Relaxed structures: P-4m2 AlInP2(100) [zincblende (110)] on Cm AlGa3N4(010) [wurtzite (11-20)]

5 cells of AlInP2(100) on 2 of AlGa3N4(010), with [001] along [001]; the film is strained by +2.8% and −3.7% in the plane and +1.1% along its normal. The learned potential PET-MAD placed the film on the substrate, for up to three pairs of terminations. DFT then relaxed up to 6 Å on each side of the interface, with the rest of the substrate held and the rest of the film rigid, and the same atoms of each slab alone.

The strained slab of P-4m2 AlInP2(100) [zincblende (110)] alone (25 Al, 25 In and 50 P atoms), relaxed in r2SCAN+rVV10:
100
Lattice="5.4754 0 0 0.0019 20.5485 0 0 0 32" pbc="T T F"
P 2.427 2.715 6.708
P 2.424 6.823 6.708
P 2.425 10.933 6.707
P 2.425 15.041 6.707
P 2.428 19.151 6.706
Al 1.444 0.661 7.365
Al 1.441 4.77 7.369
Al 1.442 8.879 7.367
Al 1.442 12.988 7.367
Al 1.442 17.098 7.364
In 3.8 2.711 8.866
In 3.799 6.822 8.864
In 3.801 10.931 8.864
In 3.798 15.043 8.865
In 3.801 19.151 8.864
P 5.277 0.656 9.03
P 5.275 4.766 9.034
P 5.276 8.877 9.032
P 5.275 12.988 9.032
P 5.278 17.098 9.032
Al 1.098 0.655 11.026
P 2.331 2.709 10.969
Al 1.099 4.765 11.027
P 2.331 6.82 10.97
Al 1.098 8.875 11.027
P 2.332 10.93 10.97
Al 1.1 12.985 11.027
P 2.332 15.039 10.969
Al 1.099 17.094 11.027
P 2.333 19.149 10.971
P 5.3 0.649 13.019
In 3.817 2.701 13.019
P 5.3 4.758 13.019
In 3.818 6.811 13.019
P 5.3 8.868 13.019
In 3.818 10.921 13.019
P 5.301 12.978 13.019
In 3.818 15.03 13.019
P 5.301 17.087 13.019
In 3.819 19.14 13.019
Al 1.078 0.642 15.041
P 2.302 2.695 15.04
Al 1.078 4.752 15.041
P 2.303 6.804 15.04
Al 1.078 8.861 15.041
P 2.303 10.914 15.04
Al 1.079 12.971 15.041
P 2.303 15.024 15.04
Al 1.079 17.081 15.041
P 2.304 19.134 15.04
P 5.3 0.649 17.062
In 3.817 2.701 17.063
P 5.3 4.758 17.062
In 3.818 6.811 17.063
P 5.3 8.868 17.062
In 3.818 10.921 17.063
P 5.301 12.978 17.062
In 3.818 15.03 17.063
P 5.301 17.087 17.062
In 3.819 19.14 17.063
Al 1.078 0.642 19.084
P 2.302 2.695 19.084
Al 1.078 4.752 19.084
P 2.303 6.804 19.084
Al 1.078 8.861 19.084
P 2.303 10.914 19.084
Al 1.079 12.971 19.084
P 2.303 15.024 19.084
Al 1.079 17.081 19.084
P 2.304 19.134 19.084
P 5.327 0.643 21.119
In 3.836 2.698 21.073
P 5.328 4.753 21.119
In 3.836 6.807 21.073
P 5.328 8.863 21.119
In 3.836 10.917 21.073
P 5.329 12.972 21.119
In 3.837 15.027 21.073
P 5.329 17.082 21.119
In 3.837 19.137 21.073
P 2.325 2.698 23.13
P 2.326 6.807 23.13
P 2.326 10.917 23.13
P 2.326 15.027 23.13
P 2.327 19.137 23.13
Al 1.1 0.643 23.177
Al 1.1 4.753 23.177
Al 1.101 8.863 23.177
Al 1.101 12.973 23.177
Al 1.101 17.082 23.177
In 4.232 2.699 24.742
In 4.232 6.809 24.742
In 4.233 10.919 24.742
In 4.233 15.028 24.742
In 4.234 19.138 24.742
P 0.04 0.643 25.294
P 0.04 4.753 25.294
P 0.041 8.863 25.294
P 0.041 12.972 25.294
P 0.041 17.082 25.294

The interface (49 Al, 72 Ga, 25 In, 96 N and 50 P atoms), relaxed in r2SCAN+rVV10:
292
Lattice="5.4754 0 0 0.0019 20.5485 0 0 0 51.2" pbc="T T F"
N 0.877 0.645 6.736
N 0.878 10.92 6.736
N 2.756 3.216 6.844
N 0.904 5.853 6.778
N 2.712 8.364 6.791
N 2.757 13.491 6.844
N 0.905 16.127 6.778
N 2.713 18.639 6.791
Ga 1.083 2.449 7
Ga 2.538 5.029 6.985
Al 1.093 7.612 7.019
Ga 2.558 10.172 6.988
Ga 1.083 12.723 7
Ga 2.539 15.303 6.985
Al 1.094 17.886 7.019
Ga 2.558 20.446 6.988
Ga 5.45 0.002 8.304
N 3.646 0.691 8.344
Al 3.665 2.589 8.336
Ga 5.462 5.155 8.305
N 3.65 5.781 8.346
Ga 3.67 7.72 8.315
Ga 5.451 10.276 8.304
N 3.647 10.965 8.344
Al 3.666 12.863 8.336
Ga 5.463 15.429 8.305
N 3.65 16.055 8.346
Ga 3.671 17.995 8.315
N 5.436 3.203 8.354
N 0.036 8.324 8.369
N 5.436 13.478 8.354
N 0.037 18.598 8.369
N 0.9 0.633 9.925
N 2.783 3.173 9.943
N 0.909 5.814 9.93
N 2.714 8.336 9.937
N 0.901 10.908 9.925
N 2.785 13.447 9.943
N 0.91 16.088 9.93
N 2.715 18.61 9.937
Ga 2.737 0.014 9.961
Ga 0.919 2.582 9.962
Ga 2.731 5.136 9.955
Al 0.922 7.716 9.961
Ga 2.739 10.288 9.961
Ga 0.92 12.856 9.962
Ga 2.732 15.41 9.955
Al 0.923 17.991 9.961
Ga 0 -0.001 11.518
N 3.658 0.689 11.518
Al 3.653 2.587 11.518
N 5.441 3.205 11.518
Ga 0.01 5.158 11.518
N 3.652 5.774 11.518
Ga 3.652 7.718 11.518
N 0.042 8.312 11.518
Ga 0.001 10.273 11.518
N 3.659 10.964 11.518
Al 3.654 12.861 11.518
N 5.442 13.48 11.518
Ga 0.011 15.432 11.518
N 3.653 16.049 11.518
Ga 3.653 17.992 11.518
N 0.042 18.586 11.518
Ga 2.747 0.021 13.099
N 0.914 0.637 13.099
Ga 0.914 2.581 13.099
N 2.779 3.175 13.099
Ga 2.738 5.136 13.099
N 0.921 5.827 13.099
Al 0.916 7.724 13.099
N 2.704 8.342 13.099
Ga 2.748 10.295 13.099
N 0.915 10.912 13.099
Ga 0.915 12.855 13.099
N 2.78 13.449 13.099
Ga 2.739 15.41 13.099
N 0.922 16.101 13.099
Al 0.917 17.998 13.099
N 2.704 18.617 13.099
Ga 0 -0.001 14.68
N 3.658 0.689 14.68
Al 3.653 2.587 14.68
N 5.441 3.205 14.68
Ga 0.01 5.158 14.68
N 3.652 5.774 14.68
Ga 3.652 7.718 14.68
N 0.042 8.312 14.68
Ga 0.001 10.273 14.68
N 3.659 10.964 14.68
Al 3.654 12.861 14.68
N 5.442 13.48 14.68
Ga 0.011 15.432 14.68
N 3.653 16.049 14.68
Ga 3.653 17.992 14.68
N 0.042 18.586 14.68
Ga 2.747 0.021 16.26
N 0.914 0.637 16.26
Ga 0.914 2.581 16.26
N 2.779 3.175 16.26
Ga 2.738 5.136 16.26
N 0.921 5.827 16.26
Al 0.916 7.724 16.26
N 2.704 8.342 16.26
Ga 2.748 10.295 16.26
N 0.915 10.912 16.26
Ga 0.915 12.855 16.26
N 2.78 13.449 16.26
Ga 2.739 15.41 16.26
N 0.922 16.101 16.26
Al 0.917 17.998 16.26
N 2.704 18.617 16.26
Ga 0 -0.001 17.841
N 3.658 0.689 17.841
Al 3.653 2.587 17.841
N 5.441 3.205 17.841
Ga 0.01 5.158 17.841
N 3.652 5.774 17.841
Ga 3.652 7.718 17.841
N 0.042 8.312 17.841
Ga 0.001 10.273 17.841
N 3.659 10.964 17.841
Al 3.654 12.861 17.841
N 5.442 13.48 17.841
Ga 0.011 15.432 17.841
N 3.653 16.049 17.841
Ga 3.653 17.992 17.841
N 0.042 18.586 17.841
Ga 2.746 0.007 19.408
N 0.923 0.632 19.394
Ga 0.93 2.565 19.43
N 2.793 3.177 19.429
Ga 2.746 5.124 19.401
N 0.941 5.843 19.39
Al 0.917 7.732 19.432
Ga 2.743 10.301 19.432
N 0.906 10.92 19.437
Ga 0.923 12.868 19.405
N 2.783 13.448 19.423
Ga 2.734 15.425 19.425
N 0.917 16.087 19.411
Al 0.913 17.997 19.417
N 2.703 18.596 19.423
N 2.71 8.361 19.453
N 3.672 0.655 20.943
Ga 0.021 5.149 20.919
N 3.677 5.797 20.935
Al 3.695 2.542 21.006
N 0.013 3.206 21.033
N 0.032 8.344 21.031
Ga 5.448 10.283 20.988
Al 3.67 12.886 20.995
N 5.458 13.476 20.981
Ga 5.465 15.438 20.979
N 3.636 16.04 21.026
Ga 3.644 18.002 21.025
N 0.026 18.571 20.974
Ga 0.009 20.54 20.983
Ga 3.64 7.72 21.051
N 3.628 10.974 21.074
N 0.955 0.592 22.515
Ga 2.769 5.083 22.506
N 1.013 5.893 22.473
Ga 0.961 12.925 22.55
N 0.885 16.078 22.539
Ga 1.017 2.502 22.637
N 2.847 3.159 22.588
Al 0.905 7.762 22.627
Ga 2.672 10.316 22.631
N 0.86 10.971 22.622
N 2.817 13.473 22.577
Ga 2.697 15.449 22.598
Al 0.876 17.99 22.569
N 2.673 18.557 22.611
Ga 2.78 20.545 22.581
N 2.689 8.396 22.7
Ga 5.381 5.043 23.712
N 3.755 5.731 23.94
N 3.766 0.698 23.981
Ga 5.271 10.301 24.026
Al 3.834 2.496 24.131
Al 3.77 13.055 24.136
N 0.064 13.528 24.103
N 5.426 18.504 24.09
Ga 5.465 20.483 24.148
N 0.113 3.279 24.205
Ga 3.64 7.547 24.244
N 5.399 8.437 24.173
Ga 0.062 15.525 24.215
N 3.501 15.954 24.327
Ga 3.592 18.074 24.261
N 3.551 11.138 24.37
P 3.161 14.82 25.661
P 2.463 10.947 25.807
In 0.783 17.326 25.898
In 1.506 0.531 26.033
In 1.096 13.278 25.984
In 0.999 8.673 26.136
In 1.123 4.29 26.151
P 2.445 6.739 26.181
P 2.863 2.623 26.298
P 2.722 18.834 26.291
Al 3.749 10.97 27.985
P 5.066 12.979 27.987
Al 3.908 15.101 27.989
P 5.245 0.58 28.082
P 5.087 4.772 28.111
Al 3.784 6.792 28.112
P 4.939 8.929 28.073
P 5.144 17.07 28.168
Al 3.967 19.109 28.228
Al 4.019 2.61 28.274
In 1.155 0.616 30.137
In 1.162 4.755 30.116
P 2.596 6.843 30.149
In 1.091 8.888 30.076
P 2.584 10.947 30.062
In 1.094 12.998 30.084
P 2.66 14.984 30.053
In 1.204 17.052 30.142
P 2.62 2.69 30.173
P 2.633 19.125 30.176
P 5.105 0.643 32.141
Al 3.881 2.7 32.141
P 5.106 4.753 32.141
Al 3.881 6.81 32.141
P 5.106 8.862 32.141
Al 3.882 10.919 32.141
P 5.106 12.972 32.141
Al 3.882 15.029 32.141
P 5.107 17.082 32.141
Al 3.883 19.139 32.141
In 1.145 0.649 34.164
P 2.628 2.707 34.163
In 1.145 4.759 34.164
P 2.628 6.816 34.163
In 1.146 8.869 34.164
P 2.628 10.926 34.163
In 1.146 12.978 34.164
P 2.629 15.036 34.163
In 1.146 17.088 34.164
P 2.629 19.145 34.163
P 5.105 0.643 36.185
Al 3.881 2.7 36.185
P 5.106 4.753 36.185
Al 3.881 6.81 36.185
P 5.106 8.862 36.185
Al 3.882 10.919 36.185
P 5.106 12.972 36.185
Al 3.882 15.029 36.185
P 5.107 17.082 36.185
Al 3.883 19.139 36.185
In 1.145 0.649 38.208
P 2.628 2.707 38.207
In 1.145 4.759 38.208
P 2.628 6.816 38.207
In 1.146 8.869 38.208
P 2.628 10.926 38.207
In 1.146 12.978 38.208
P 2.629 15.036 38.207
In 1.146 17.088 38.208
P 2.629 19.145 38.207
Al 3.895 2.71 40.201
Al 3.896 6.82 40.201
Al 3.896 10.93 40.201
Al 3.896 15.039 40.201
Al 3.897 19.149 40.201
P 5.131 0.655 40.257
P 5.131 4.764 40.257
P 5.132 8.874 40.257
P 5.132 12.984 40.257
P 5.133 17.093 40.257
P 2.604 2.708 42.2
P 2.605 6.818 42.2
P 2.605 10.927 42.2
P 2.605 15.037 42.2
P 2.606 19.147 42.2
In 1.126 0.652 42.362
In 1.127 4.762 42.362
In 1.127 8.872 42.362
In 1.127 12.981 42.362
In 1.128 17.091 42.362
Al 4.244 2.713 43.867
Al 4.244 6.823 43.867
Al 4.244 10.933 43.867
Al 4.245 15.043 43.867
Al 4.245 19.152 43.867
P 5.229 0.655 44.524
P 5.229 4.765 44.524
P 5.23 8.874 44.524
P 5.23 12.984 44.524
P 5.23 17.094 44.524

The strained slab of P-4m2 AlInP2(100) [zincblende (110)] alone (25 Al, 25 In and 50 P atoms), relaxed in r2SCAN+rVV10:
100
Lattice="5.4754 0 0 0.0019 20.5485 0 0 0 32" pbc="T T F"
P 2.863 2.69 6.699
P 2.864 6.799 6.699
P 2.864 10.909 6.699
P 2.864 15.019 6.699
P 2.865 19.128 6.699
In 1.572 0.635 7.244
In 1.573 4.745 7.244
In 1.573 8.854 7.244
In 1.573 12.964 7.244
In 1.574 17.074 7.244
Al 3.912 2.688 8.813
Al 3.913 6.798 8.813
Al 3.913 10.908 8.813
Al 3.913 15.017 8.813
Al 3.914 19.127 8.813
P 5.145 0.633 8.865
P 5.145 4.743 8.865
P 5.146 8.853 8.865
P 5.146 12.963 8.865
P 5.147 17.072 8.865
In 1.193 0.632 10.91
P 2.684 2.686 10.88
In 1.193 4.741 10.91
P 2.685 6.796 10.88
In 1.193 8.851 10.91
P 2.685 10.906 10.88
In 1.194 12.961 10.91
P 2.685 15.015 10.88
In 1.194 17.07 10.91
P 2.686 19.125 10.88
P 5.137 0.627 12.912
Al 3.913 2.684 12.912
P 5.138 4.737 12.912
Al 3.914 6.794 12.912
P 5.138 8.846 12.912
Al 3.914 10.903 12.912
P 5.139 12.956 12.912
Al 3.914 15.013 12.912
P 5.139 17.066 12.912
Al 3.915 19.123 12.912
In 1.177 0.633 14.934
P 2.66 2.691 14.934
In 1.177 4.743 14.934
P 2.66 6.8 14.934
In 1.178 8.853 14.934
P 2.661 10.91 14.934
In 1.178 12.962 14.934
P 2.661 15.02 14.934
In 1.178 17.072 14.934
P 2.662 19.129 14.934
P 5.137 0.627 16.956
Al 3.913 2.684 16.956
P 5.138 4.737 16.956
Al 3.914 6.794 16.956
P 5.138 8.846 16.956
Al 3.914 10.903 16.956
P 5.139 12.956 16.956
Al 3.914 15.013 16.956
P 5.139 17.066 16.956
Al 3.915 19.123 16.956
In 1.177 0.633 18.978
P 2.66 2.691 18.978
In 1.177 4.743 18.978
P 2.66 6.8 18.978
In 1.178 8.853 18.978
P 2.661 10.91 18.978
In 1.178 12.962 18.978
P 2.661 15.02 18.978
In 1.178 17.072 18.978
P 2.662 19.129 18.978
P 5.163 0.639 21.028
Al 3.927 2.694 20.971
P 5.164 4.748 21.028
Al 3.928 6.804 20.971
P 5.164 8.858 21.028
Al 3.928 10.914 20.971
P 5.164 12.968 21.028
Al 3.929 15.023 20.971
P 5.165 17.077 21.028
Al 3.929 19.133 20.971
P 2.636 2.692 22.97
P 2.637 6.802 22.97
P 2.637 10.911 22.97
P 2.638 15.021 22.97
P 2.638 19.131 22.97
In 1.159 0.636 23.132
In 1.159 4.746 23.132
In 1.159 8.856 23.132
In 1.16 12.965 23.132
In 1.16 17.075 23.132
Al 4.276 2.697 24.638
Al 4.276 6.807 24.638
Al 4.277 10.917 24.638
Al 4.277 15.027 24.638
Al 4.277 19.136 24.638
P 5.261 0.639 25.294
P 5.261 4.749 25.294
P 5.262 8.858 25.294
P 5.262 12.968 25.294
P 5.263 17.078 25.294
